Relaxed structures from a DFT study of Al on Si's site at the C core of the Lomer edge dislocation in SiC (F-43m)

They can include metastable forms and reference structures, such as a clean host or a free molecule. Learned potentials proposed many of the starting structures, and made any amorphous part.

The defect in the dipole's cell (AlC280Si279, charge -1), relaxed in r2SCAN:
560
Lattice="15.3561 -15.482 -1.5404 15.3562 15.482 1.5401 0 0 12.3218" pbc="T T T"
Si 15.311 -13.823 0
C 13.913 -12.658 0
C 16.967 -12.733 0
Si 15.746 -9.402 0
Si 18.822 -9.445 0
Si 12.741 -9.32 0
Si 9.732 -9.208 0
C 20.431 -8.354 0
C 14.277 -8.263 0
C 17.313 -8.304 0
C 8.189 -8.196 0
C 11.271 -8.207 0
Si 6.651 -5.163 0
Si 9.728 -5.161 0
Si 12.735 -5.072 0
Si 15.732 -4.992 0
Si 18.82 -4.951 0
Si 21.966 -4.88 0
Si 25.121 -4.879 0
C 8.188 -4.176 0
C 5.179 -4.062 0
C 11.196 -4.056 0
C 14.164 -3.905 0
C 17.215 -3.86 0
C 20.34 -3.79 0
C 26.748 -3.792 0
C 23.545 -3.692 0
Si 7.036 -1.039 0
Si 9.335 -1.036 0
Si 4.176 -0.683 0.002
Si 12.197 -0.676 0
Si 1.124 -0.586 0.001
Si 15.25 -0.583 0
Si 18.355 -0.516 0
Si 28.732 -0.516 0.001
Si 21.552 -0.364 0
Si 25.539 -0.364 0.001
C 15.065 -14.914 1.538
Si 14.074 -11.567 1.54
Si 17.117 -11.636 1.54
C 18.758 -10.563 1.54
C 15.663 -10.491 1.528
C 12.678 -10.375 1.541
Si 8.19 -7.184 1.541
Si 11.275 -7.187 1.541
Si 14.288 -7.199 1.544
Si 17.323 -7.198 1.545
Si 20.432 -7.205 1.541
Si 23.542 -7.208 1.54
C 6.642 -6.177 1.54
C 9.735 -6.175 1.54
C 12.777 -6.115 1.54
C 15.788 -6.081 1.54
C 18.867 -6.074 1.54
C 21.989 -6.035 1.54
Si 8.188 -3.173 1.54
Si 5.252 -3.02 1.54
Si 11.123 -3.014 1.539
Si 14.041 -2.822 1.54
Si 17.097 -2.76 1.54
Si 20.259 -2.666 1.539
Si 26.832 -2.666 1.54
Si 23.547 -2.537 1.54
C 6.771 -2.049 1.54
C 9.602 -2.045 1.539
C 3.931 -1.766 1.54
C 12.445 -1.756 1.54
C 15.464 -1.669 1.54
C 18.559 -1.611 1.54
C 28.528 -1.615 1.54
C 21.773 -1.478 1.539
C 25.315 -1.482 1.54
Si 6.229 1.434 1.54
Si 10.138 1.437 1.54
Si 3.044 1.592 1.54
Si 13.327 1.598 1.54
Si 16.418 1.661 1.54
Si 19.439 1.757 1.54
Si 27.648 1.756 1.54
Si 22.256 2.085 1.54
Si 24.834 2.086 1.54
C 8.189 2.41 1.54
C 4.777 2.653 1.54
C 11.595 2.656 1.54
C 14.762 2.758 1.54
C 17.815 2.829 1.54
C 20.701 3.048 1.54
C 26.386 3.047 1.54
C 23.543 3.322 1.54
Si 6.619 5.945 1.54
Si 9.751 5.946 1.54
Si 12.903 6.039 1.54
Si 15.984 6.084 1.54
Si 18.995 6.162 1.54
Si 22.005 6.274 1.54
C 8.187 7.111 1.54
C 11.299 7.129 1.54
C 14.418 7.177 1.54
C 17.455 7.216 1.54
C 20.462 7.274 1.54
Si 18.997 10.408 1.54
Si 12.911 10.534 1.54
Si 16 10.492 1.54
C 14.517 11.62 1.54
C 17.567 11.572 1.54
Si 15.311 -13.822 3.078
C 13.904 -12.667 3.073
C 16.974 -12.743 3.07
Si 15.741 -9.415 3.084
Si 18.82 -9.443 3.085
Si 12.742 -9.319 3.085
Si 9.732 -9.208 3.082
C 20.432 -8.353 3.081
C 14.276 -8.263 3.081
C 17.311 -8.305 3.083
C 8.188 -8.196 3.081
C 11.27 -8.207 3.081
Si 6.651 -5.163 3.081
Si 9.727 -5.16 3.08
Si 12.732 -5.068 3.079
Si 15.733 -4.993 3.084
Si 18.825 -4.946 3.079
Si 21.968 -4.878 3.08
Si 25.122 -4.879 3.08
C 8.187 -4.175 3.08
C 5.179 -4.061 3.081
C 11.193 -4.052 3.077
C 14.164 -3.904 3.079
C 17.216 -3.858 3.079
C 20.344 -3.785 3.077
C 26.749 -3.791 3.08
C 23.546 -3.692 3.08
Si 7.037 -1.04 3.08
Si 9.336 -1.038 3.08
Si 4.177 -0.683 3.079
Si 12.197 -0.677 3.08
Si 1.124 -0.586 3.08
Si 15.25 -0.584 3.081
Si 18.356 -0.517 3.08
Si 28.732 -0.517 3.08
Si 21.552 -0.365 3.08
Si 25.539 -0.364 3.08
C 5.895 0.374 3.08
C 10.477 0.379 3.08
C 2.8 0.504 3.077
C 13.576 0.516 3.08
C 16.664 0.576 3.08
C 19.761 0.673 3.08
C 27.321 0.667 3.079
C 22.725 1.068 3.08
C 24.362 1.068 3.08
Si 8.185 3.578 3.081
Si 4.902 3.761 3.081
Si 11.466 3.762 3.081
Si 14.608 3.85 3.081
Si 17.658 3.917 3.081
Si 20.61 4.099 3.081
Si 26.482 4.1 3.081
Si 23.546 4.287 3.081
C 6.596 4.782 3.081
C 9.779 4.784 3.08
C 12.971 4.921 3.081
C 16.067 4.992 3.081
C 19.054 5.107 3.081
C 22.014 5.269 3.08
C 25.075 5.269 3.081
Si 11.296 8.279 3.081
Si 14.406 8.289 3.081
Si 17.445 8.285 3.081
Si 20.461 8.294 3.081
C 9.743 9.446 3.08
C 12.865 9.406 3.081
C 15.944 9.398 3.08
C 18.954 9.362 3.081
Si 14.635 12.722 3.08
Si 17.691 12.657 3.08
C 16.267 13.806 3.08
C 15.65 -10.544 4.549
C 15.065 -14.91 4.62
Si 14.082 -11.563 4.61
Si 17.105 -11.635 4.609
C 18.757 -10.56 4.622
C 12.676 -10.375 4.622
Si 8.189 -7.183 4.621
Si 11.274 -7.185 4.623
Si 14.28 -7.197 4.634
Si 17.338 -7.192 4.632
Si 20.437 -7.202 4.622
Si 23.545 -7.207 4.621
C 6.641 -6.177 4.621
C 9.732 -6.174 4.62
C 12.77 -6.105 4.612
C 15.789 -6.081 4.62
C 18.879 -6.06 4.612
C 21.994 -6.033 4.62
Si 8.188 -3.174 4.621
Si 5.251 -3.018 4.621
Si 11.124 -3.015 4.62
Si 14.041 -2.824 4.621
Si 17.097 -2.761 4.621
Si 20.259 -2.666 4.62
Si 26.833 -2.665 4.621
Si 23.547 -2.536 4.621
C 6.771 -2.049 4.621
C 9.602 -2.046 4.62
C 3.93 -1.763 4.621
C 12.445 -1.757 4.62
C 15.464 -1.67 4.621
C 18.56 -1.611 4.62
C 28.528 -1.613 4.621
C 21.774 -1.479 4.62
C 25.317 -1.48 4.621
Si 6.229 1.435 4.621
Si 10.138 1.437 4.621
Si 3.046 1.59 4.617
Si 13.327 1.598 4.621
Si 16.417 1.661 4.621
Si 19.439 1.757 4.621
Si 27.648 1.756 4.617
Si 22.255 2.085 4.62
Si 24.833 2.086 4.621
C 8.19 2.409 4.621
C 4.779 2.653 4.621
C 11.595 2.656 4.621
C 14.762 2.757 4.621
C 17.815 2.829 4.621
C 20.701 3.047 4.621
C 26.385 3.046 4.621
C 23.542 3.321 4.62
Si 6.618 5.945 4.622
Si 9.752 5.946 4.621
Si 12.903 6.039 4.621
Si 15.984 6.084 4.621
Si 18.995 6.162 4.621
Si 22.004 6.274 4.621
C 8.188 7.111 4.621
C 11.3 7.129 4.621
C 14.418 7.177 4.621
C 17.455 7.216 4.621
C 20.461 7.274 4.621
Si 18.997 10.408 4.621
Si 12.911 10.534 4.621
Si 16 10.492 4.621
C 14.517 11.62 4.621
C 17.567 11.572 4.621
Si 15.311 -13.816 6.161
C 13.913 -12.653 6.161
C 16.964 -12.729 6.161
Al 15.759 -9.401 6.161
Si 18.826 -9.424 6.161
Si 12.745 -9.304 6.161
Si 9.727 -9.207 6.161
C 20.454 -8.353 6.161
C 8.183 -8.196 6.161
C 11.256 -8.207 6.161
C 14.217 -8.214 6.161
C 17.393 -8.247 6.161
Si 6.65 -5.162 6.161
Si 9.727 -5.161 6.161
Si 12.733 -5.072 6.161
Si 15.733 -4.995 6.161
Si 18.825 -4.949 6.161
Si 21.969 -4.878 6.161
Si 25.123 -4.879 6.161
C 8.187 -4.175 6.161
C 5.178 -4.061 6.161
C 11.194 -4.055 6.161
C 14.164 -3.905 6.161
C 17.217 -3.859 6.161
C 20.344 -3.787 6.161
C 26.75 -3.791 6.161
C 23.547 -3.691 6.161
Si 7.036 -1.039 6.161
Si 9.336 -1.038 6.161
Si 4.175 -0.679 6.161
Si 12.197 -0.677 6.161
Si 1.124 -0.583 6.161
Si 15.25 -0.585 6.161
Si 18.356 -0.517 6.161
Si 28.733 -0.513 6.161
Si 21.552 -0.365 6.161
Si 25.541 -0.362 6.161
C 5.894 0.375 6.161
C 10.477 0.378 6.161
C 2.798 0.51 6.161
C 13.576 0.516 6.161
C 16.664 0.576 6.161
C 19.761 0.673 6.161
C 27.324 0.671 6.161
C 22.725 1.068 6.161
C 24.362 1.068 6.161
Si 8.185 3.578 6.161
Si 4.898 3.764 6.162
Si 11.467 3.762 6.161
Si 14.608 3.85 6.161
Si 17.658 3.917 6.161
Si 20.61 4.099 6.161
Si 26.484 4.102 6.162
Si 23.545 4.287 6.161
C 6.598 4.782 6.161
C 9.78 4.784 6.161
C 12.972 4.921 6.161
C 16.067 4.992 6.161
C 19.054 5.107 6.161
C 22.013 5.268 6.161
C 25.073 5.268 6.161
Si 11.297 8.279 6.161
Si 14.407 8.289 6.161
Si 17.445 8.285 6.161
Si 20.46 8.294 6.161
C 9.746 9.447 6.161
C 12.866 9.407 6.161
C 15.944 9.398 6.161
C 18.954 9.362 6.161
Si 14.635 12.724 6.161
Si 17.69 12.659 6.161
C 16.267 13.808 6.161
C 15.065 -14.91 7.701
Si 14.082 -11.563 7.712
Si 17.105 -11.635 7.713
C 18.757 -10.56 7.7
C 12.676 -10.375 7.7
Si 8.189 -7.183 7.701
Si 11.274 -7.185 7.699
Si 14.28 -7.197 7.688
Si 17.338 -7.192 7.69
Si 20.437 -7.202 7.7
Si 23.545 -7.207 7.701
C 6.641 -6.177 7.702
C 9.732 -6.174 7.702
C 12.77 -6.105 7.71
C 15.789 -6.081 7.702
C 18.879 -6.06 7.71
C 21.994 -6.033 7.702
Si 8.188 -3.174 7.701
Si 5.251 -3.018 7.701
Si 11.123 -3.015 7.702
Si 14.041 -2.824 7.701
Si 17.097 -2.761 7.701
Si 20.259 -2.666 7.702
Si 26.833 -2.665 7.701
Si 23.548 -2.536 7.701
C 6.771 -2.049 7.701
C 9.602 -2.046 7.701
C 3.929 -1.762 7.701
C 12.445 -1.757 7.701
C 15.464 -1.669 7.701
C 18.56 -1.611 7.701
C 28.529 -1.613 7.701
C 21.774 -1.479 7.701
C 25.318 -1.48 7.701
Si 6.227 1.436 7.701
Si 10.138 1.437 7.701
Si 3.04 1.599 7.701
Si 13.327 1.598 7.701
Si 16.417 1.661 7.701
Si 19.439 1.757 7.701
Si 27.653 1.763 7.701
Si 22.256 2.085 7.701
Si 24.834 2.086 7.701
C 8.189 2.41 7.701
C 4.777 2.655 7.701
C 11.595 2.656 7.701
C 14.762 2.757 7.701
C 17.815 2.829 7.701
C 20.701 3.047 7.701
C 26.385 3.047 7.701
C 23.543 3.321 7.701
Si 6.626 5.948 7.701
Si 9.755 5.947 7.701
Si 12.904 6.039 7.701
Si 15.984 6.084 7.701
Si 18.994 6.162 7.701
Si 22.002 6.274 7.701
C 8.197 7.111 7.701
C 11.303 7.129 7.701
C 14.419 7.177 7.701
C 17.455 7.216 7.701
C 20.46 7.274 7.701
Si 18.997 10.409 7.701
Si 12.912 10.534 7.701
Si 16 10.493 7.701
C 14.517 11.621 7.701
C 17.567 11.573 7.701
C 15.65 -10.544 7.773
Si 15.311 -13.822 9.244
C 13.904 -12.667 9.248
Si 15.741 -9.415 9.238
Si 18.82 -9.443 9.237
Si 12.742 -9.32 9.237
Si 9.733 -9.208 9.24
C 20.432 -8.353 9.241
C 14.276 -8.263 9.24
C 17.311 -8.305 9.239
C 8.188 -8.196 9.241
C 11.27 -8.207 9.241
Si 6.65 -5.162 9.241
Si 9.727 -5.16 9.242
Si 12.732 -5.068 9.243
Si 15.733 -4.993 9.238
Si 18.825 -4.946 9.242
Si 21.968 -4.878 9.241
Si 25.123 -4.879 9.241
C 8.187 -4.175 9.242
C 5.178 -4.061 9.242
C 11.193 -4.052 9.245
C 14.164 -3.904 9.243
C 17.216 -3.858 9.243
C 20.344 -3.785 9.244
C 26.749 -3.791 9.241
C 23.547 -3.691 9.242
Si 7.036 -1.039 9.242
Si 9.336 -1.037 9.241
Si 4.175 -0.679 9.241
Si 12.197 -0.677 9.241
Si 1.124 -0.583 9.242
Si 15.25 -0.584 9.241
Si 18.356 -0.517 9.241
Si 28.733 -0.513 9.241
Si 21.552 -0.365 9.242
Si 25.541 -0.362 9.241
C 5.894 0.375 9.241
C 10.476 0.379 9.241
C 2.798 0.51 9.242
C 13.576 0.516 9.241
C 16.664 0.576 9.241
C 19.761 0.673 9.242
C 27.324 0.671 9.241
C 22.725 1.068 9.242
C 24.362 1.068 9.241
Si 8.185 3.578 9.241
Si 4.898 3.764 9.24
Si 11.467 3.762 9.241
Si 14.608 3.85 9.241
Si 17.658 3.917 9.241
Si 20.61 4.099 9.241
Si 26.484 4.102 9.24
Si 23.545 4.287 9.241
C 6.598 4.782 9.241
C 9.78 4.784 9.241
C 12.972 4.921 9.241
C 16.067 4.992 9.241
C 19.054 5.107 9.241
C 22.013 5.268 9.241
C 25.073 5.268 9.241
Si 11.297 8.279 9.241
Si 14.407 8.289 9.241
Si 17.445 8.285 9.241
Si 20.46 8.295 9.241
C 9.746 9.447 9.242
C 12.866 9.407 9.241
C 15.944 9.398 9.241
C 18.954 9.362 9.241
Si 14.636 12.724 9.241
Si 17.69 12.659 9.241
C 16.267 13.809 9.241
C 16.974 -12.743 9.251
C 15.065 -14.914 10.783
Si 14.074 -11.567 10.781
Si 17.117 -11.636 10.782
C 18.758 -10.563 10.781
C 15.663 -10.491 10.794
C 12.678 -10.375 10.781
Si 8.19 -7.184 10.781
Si 11.275 -7.187 10.78
Si 14.288 -7.199 10.777
Si 17.323 -7.198 10.777
Si 20.432 -7.205 10.78
Si 23.542 -7.208 10.781
C 6.642 -6.178 10.782
C 9.735 -6.176 10.782
C 12.777 -6.115 10.782
C 15.788 -6.081 10.781
C 18.867 -6.074 10.782
C 21.989 -6.035 10.781
Si 8.188 -3.173 10.782
Si 5.251 -3.018 10.782
Si 11.123 -3.013 10.783
Si 14.041 -2.822 10.781
Si 17.097 -2.76 10.781
Si 20.259 -2.665 10.783
Si 26.833 -2.666 10.781
Si 23.547 -2.536 10.782
C 6.771 -2.049 10.782
C 9.602 -2.045 10.783
C 3.929 -1.763 10.781
C 12.445 -1.756 10.782
C 15.464 -1.669 10.782
C 18.559 -1.611 10.782
C 28.528 -1.614 10.781
C 21.773 -1.478 10.783
C 25.317 -1.48 10.782
Si 6.229 1.435 10.781
Si 10.138 1.437 10.782
Si 3.046 1.59 10.786
Si 13.327 1.598 10.782
Si 16.417 1.661 10.782
Si 19.439 1.757 10.782
Si 27.648 1.756 10.785
Si 22.255 2.085 10.782
Si 24.833 2.086 10.781
C 8.19 2.409 10.782
C 4.779 2.653 10.782
C 11.595 2.656 10.782
C 14.762 2.757 10.782
C 17.815 2.829 10.782
C 20.701 3.047 10.782
C 26.385 3.046 10.781
C 23.542 3.322 10.782
Si 6.618 5.945 10.78
Si 9.752 5.946 10.781
Si 12.903 6.039 10.782
Si 15.984 6.084 10.782
Si 18.995 6.162 10.781
Si 22.004 6.274 10.781
C 8.188 7.111 10.782
C 11.3 7.129 10.782
C 14.418 7.177 10.782
C 17.455 7.216 10.782
C 20.461 7.273 10.781
Si 18.997 10.409 10.782
Si 12.911 10.534 10.782
Si 16 10.493 10.782
C 14.517 11.62 10.782
C 17.567 11.573 10.781
C 5.894 0.375 12.322
C 10.477 0.379 12.322
C 2.799 0.504 12.325
C 13.576 0.517 12.322
C 16.664 0.577 12.322
C 19.761 0.673 12.322
C 27.321 0.667 12.323
C 22.725 1.069 12.322
C 24.362 1.068 12.322
Si 8.185 3.578 12.322
Si 4.902 3.761 12.321
Si 11.466 3.762 12.322
Si 14.608 3.85 12.322
Si 17.658 3.917 12.322
Si 20.61 4.099 12.322
Si 26.482 4.1 12.321
Si 23.546 4.287 12.322
C 6.596 4.782 12.322
C 9.779 4.784 12.322
C 12.971 4.921 12.322
C 16.067 4.992 12.322
C 19.054 5.107 12.322
C 22.014 5.269 12.322
C 25.075 5.269 12.322
Si 11.296 8.279 12.322
Si 14.406 8.289 12.322
Si 17.445 8.285 12.322
Si 20.461 8.294 12.322
C 9.743 9.446 12.322
C 12.865 9.406 12.322
C 15.944 9.398 12.322
C 18.954 9.362 12.322
Si 14.635 12.723 12.322
Si 17.69 12.659 12.322
C 16.267 13.808 12.322
